Relaxed structures: BaPo

In BaPo, one Ba atom in 16 was replaced by Rb, Sr or Cs. All runs used one cell of 32 atoms, in which the atoms and the lattice relaxed.

BaPo (Fm-3m), relaxed in r2SCAN:
{"group": "Fm-3m", "cell": {"a": 7.202}, "sites": [["Ba", "4a", 0, 0, 0], ["Po", "4b", 0, 0, 0.5]]}

BaPo (Fm-3m), relaxed in r2SCAN+D3(BJ)-ATM:
{"group": "Fm-3m", "cell": {"a": 7.163}, "sites": [["Ba", "4a", 0, 0, 0], ["Po", "4b", 0, 0, 0.5]]}

Rb substituting for Ba in BaPo (Fm-3m), 1 in 16, relaxed in r2SCAN:
{"group": "Im-3m", "cell": {"a": 14.425}, "sites": [["Ba", "6b", 0, 0, 0.5], ["Ba", "24h", 0, 0.2491, 0.2491], ["Po", "8c", 0.25, 0.25, 0.25], ["Po", "12d", 0, 0.25, 0.5], ["Po", "12e", 0, 0, 0.2556], ["Rb", "2a", 0, 0, 0]]}

Rb substituting for Ba in BaPo (Fm-3m), 1 in 16, relaxed in PBEsol:
{"group": "Im-3m", "cell": {"a": 14.178}, "sites": [["Ba", "6b", 0, 0, 0.5], ["Ba", "24h", 0, 0.2492, 0.2492], ["Po", "8c", 0.25, 0.25, 0.25], ["Po", "12d", 0, 0.25, 0.5], ["Po", "12e", 0, 0, 0.2556], ["Rb", "2a", 0, 0, 0]]}

Rb substituting for Ba in BaPo (Fm-3m), 1 in 16, relaxed in r2SCAN+D3(BJ)-ATM:
{"group": "Im-3m", "cell": {"a": 14.345}, "sites": [["Ba", "6b", 0, 0, 0.5], ["Ba", "24h", 0, 0.2492, 0.2492], ["Po", "8c", 0.25, 0.25, 0.25], ["Po", "12d", 0, 0.25, 0.5], ["Po", "12e", 0, 0, 0.2552], ["Rb", "2a", 0, 0, 0]]}

Sr substituting for Ba in BaPo (Fm-3m), 1 in 16, relaxed in r2SCAN:
{"group": "Im-3m", "cell": {"a": 14.363}, "sites": [["Ba", "6b", 0, 0, 0.5], ["Ba", "24h", 0, 0.2494, 0.2494], ["Po", "8c", 0.25, 0.25, 0.25], ["Po", "12d", 0, 0.25, 0.5], ["Po", "12e", 0, 0, 0.2453], ["Sr", "2a", 0, 0, 0]]}

Sr substituting for Ba in BaPo (Fm-3m), 1 in 16, relaxed in PBEsol:
{"group": "Im-3m", "cell": {"a": 14.122}, "sites": [["Ba", "6b", 0, 0, 0.5], ["Ba", "24h", 0, 0.2494, 0.2494], ["Po", "8c", 0.25, 0.25, 0.25], ["Po", "12d", 0, 0.25, 0.5], ["Po", "12e", 0, 0, 0.2456], ["Sr", "2a", 0, 0, 0]]}

Sr substituting for Ba in BaPo (Fm-3m), 1 in 16, relaxed in r2SCAN+D3(BJ)-ATM:
{"group": "Im-3m", "cell": {"a": 14.286}, "sites": [["Ba", "6b", 0, 0, 0.5], ["Ba", "24h", 0, 0.2494, 0.2494], ["Po", "8c", 0.25, 0.25, 0.25], ["Po", "12d", 0, 0.25, 0.5], ["Po", "12e", 0, 0, 0.2453], ["Sr", "2a", 0, 0, 0]]}

Cs substituting for Ba in BaPo (Fm-3m), 1 in 16, relaxed in r2SCAN:
{"group": "Im-3m", "cell": {"a": 14.462}, "sites": [["Ba", "6b", 0, 0, 0.5], ["Ba", "24h", 0, 0.2498, 0.2498], ["Cs", "2a", 0, 0, 0], ["Po", "8c", 0.25, 0.25, 0.25], ["Po", "12d", 0, 0.25, 0.5], ["Po", "12e", 0, 0, 0.2588]]}

Cs substituting for Ba in BaPo (Fm-3m), 1 in 16, relaxed in PBEsol:
{"group": "Im-3m", "cell": {"a": 14.209}, "sites": [["Ba", "6b", 0, 0, 0.5], ["Ba", "24h", 0, 0.2498, 0.2498], ["Cs", "2a", 0, 0, 0], ["Po", "8c", 0.25, 0.25, 0.25], ["Po", "12d", 0, 0.25, 0.5], ["Po", "12e", 0, 0, 0.2585]]}

Cs substituting for Ba in BaPo (Fm-3m), 1 in 16, relaxed in r2SCAN+D3(BJ)-ATM:
{"group": "Im-3m", "cell": {"a": 14.382}, "sites": [["Ba", "6b", 0, 0, 0.5], ["Ba", "24h", 0, 0.2497, 0.2497], ["Cs", "2a", 0, 0, 0], ["Po", "8c", 0.25, 0.25, 0.25], ["Po", "12d", 0, 0.25, 0.5], ["Po", "12e", 0, 0, 0.2585]]}
